Relaxed surfaces of Li3TaSe4 (I-43m)

Miller indices refer to the conventional cell with roughly a = 10.7 Å. A slab's termination, or an adsorbate's site, needn't be the most stable one. Unless it was free, the lattice is the bulk crystal's, which may come from another functional.

A (100) slab (24 Li, 32 Se and 8 Ta atoms), relaxed in r2SCAN:
64
Lattice="10.8427 0 0 0 10.8427 0 0 0 23.2956" pbc="T T F"
Se 9.701 1.142 7.326
Se 1.142 9.701 7.326
Se 3.803 1.194 7.416
Se 1.194 3.803 7.416
Se 9.649 7.04 7.416
Se 7.04 9.649 7.416
Se 6.753 4.09 7.564
Se 4.09 6.753 7.564
Li 6.834 1.407 7.768
Li 3.85 3.85 7.77
Li 9.436 4.008 7.768
Li 1.407 6.834 7.768
Li 6.993 6.993 7.77
Li 4.008 9.436 7.768
Ta 1.411 1.411 7.956
Ta 9.432 9.432 7.956
Li 9.389 1.454 9.998
Ta 6.885 3.958 9.981
Ta 3.958 6.885 9.981
Li 1.454 9.389 9.998
Li 4.02 1.34 10.123
Li 1.34 4.02 10.123
Li 9.503 6.823 10.123
Li 6.823 9.503 10.123
Se 1.328 1.328 10.34
Se 6.694 1.528 10.346
Se 9.315 4.149 10.346
Se 1.528 6.694 10.346
Se 4.149 9.315 10.346
Se 9.515 9.515 10.34
Se 4.213 4.213 10.382
Se 6.63 6.63 10.382
Se 4.149 1.528 12.949
Se 1.528 4.149 12.949
Se 6.63 4.213 12.913
Se 4.213 6.63 12.913
Se 9.315 6.694 12.949
Se 6.694 9.315 12.949
Se 9.515 1.328 12.955
Se 1.328 9.515 12.955
Li 6.823 1.34 13.173
Li 9.503 4.02 13.173
Li 1.34 6.823 13.173
Li 4.02 9.503 13.173
Li 1.454 1.454 13.297
Ta 3.958 3.958 13.314
Ta 6.885 6.885 13.314
Li 9.389 9.389 13.297
Ta 9.432 1.411 15.34
Ta 1.411 9.432 15.34
Li 4.008 1.407 15.528
Li 6.993 3.85 15.526
Li 1.407 4.008 15.528
Li 9.436 6.834 15.528
Li 3.85 6.993 15.526
Li 6.834 9.436 15.528
Se 4.09 4.09 15.731
Se 6.753 6.753 15.731
Se 7.04 1.194 15.88
Se 9.649 3.803 15.88
Se 1.194 7.04 15.88
Se 3.803 9.649 15.88
Se 1.142 1.142 15.97
Se 9.701 9.701 15.97

A (310) slab (36 Li, 48 Se and 12 Ta atoms), relaxed in r2SCAN:
96
Lattice="10.8427 0 0 -5.4214 17.1439 0 0 0 26.756" pbc="T T F"
Se -1.235 7.027 7.447
Li 7.202 7.363 7.831
Se 6.525 9.778 8.133
Se 1.315 9.52 8.289
Li -1.487 9.556 8.492
Li 3.918 9.822 8.62
Se 4.29 12.363 8.885
Se -1.631 12.215 8.951
Se 9.645 3.629 9.108
Li 1.164 11.938 9.343
Ta 6.823 11.88 9.42
Li 7.254 3.696 9.593
Ta -1.382 5.967 9.577
Se -4.273 14.483 9.652
Se 1.616 14.497 9.739
Se 6.889 6.091 9.918
Se 1.268 6.152 10.13
Li -1.488 14.575 10.149
Li 3.923 6.199 10.279
Ta 4 14.545 10.325
Ta 1.403 8.844 10.593
Se 4.228 16.97 10.579
Li 6.69 8.665 10.714
Se 4.074 -0.001 10.833
Se -1.228 8.461 10.886
Se 3.89 8.607 10.867
Li 1.546 16.873 10.961
Li -4.008 17.029 11.01
Li 3.945 11.23 11.392
Li -1.405 11.162 11.504
Li 9.428 2.553 11.593
Se 6.667 2.418 11.696
Se 1.295 2.741 11.654
Se 1.266 11.029 11.737
Se 6.738 11.191 11.697
Li 3.949 2.583 12.015
Li -3.992 13.931 12.289
Se -1.233 5.358 12.417
Li 1.378 13.794 12.375
Li 6.788 5.029 12.527
Se 4.095 13.687 12.549
Ta 1.437 4.95 12.609
Se 3.92 5.196 12.577
Se -1.321 13.811 12.606
Ta -1.457 16.212 13.08
Li 4.085 16.295 13.228
Se 1.201 7.658 13.26
Se 6.942 7.662 13.272
Li 4.083 7.707 13.527
Se -3.9 16.34 13.485
Se 1.202 16.343 13.495
Ta -1.458 7.79 13.676
Ta 6.858 1.907 14.147
Se 9.341 1.66 14.178
Li 1.362 1.828 14.227
Se -1.32 10.191 14.152
Se 4.095 10.315 14.208
Se 4.189 1.502 14.339
Li 1.379 10.207 14.381
Li 6.851 10.071 14.468
Li 9.373 4.273 14.739
Se 1.264 12.972 15.019
Se 6.72 4.116 15.101
Se 1.247 4.44 15.06
Se 6.737 12.809 15.059
Li 4.009 4.301 15.163
Li -1.406 12.839 15.253
Li 3.943 12.771 15.363
Li 6.834 6.97 15.746
Li 1.546 7.129 15.795
Se -1.348 6.858 15.924
Se 3.889 15.394 15.888
Se -1.227 15.542 15.87
Li -4.153 15.337 16.042
Se 4.228 7.032 16.176
Ta 1.404 15.157 16.164
Ta 4.001 9.456 16.432
Li 9.343 0.659 16.477
Se 6.69 0.706 16.626
Li -1.486 9.426 16.608
Se 1.468 0.768 16.838
Se 1.616 9.504 17.019
Se 6.57 9.518 17.106
Ta 4.039 0.891 17.18
Li 1.833 3.163 17.163
Ta 6.822 12.122 17.336
Li 1.166 12.061 17.413
Se 4.225 3.229 17.65
Se -1.632 11.787 17.805
Se 4.29 11.639 17.872
Li 3.919 14.18 18.136
Li -1.487 14.446 18.264
Se 1.315 14.481 18.467
Se -4.317 14.224 18.623
Li -3.64 16.639 18.925
Se -1.235 16.976 19.309
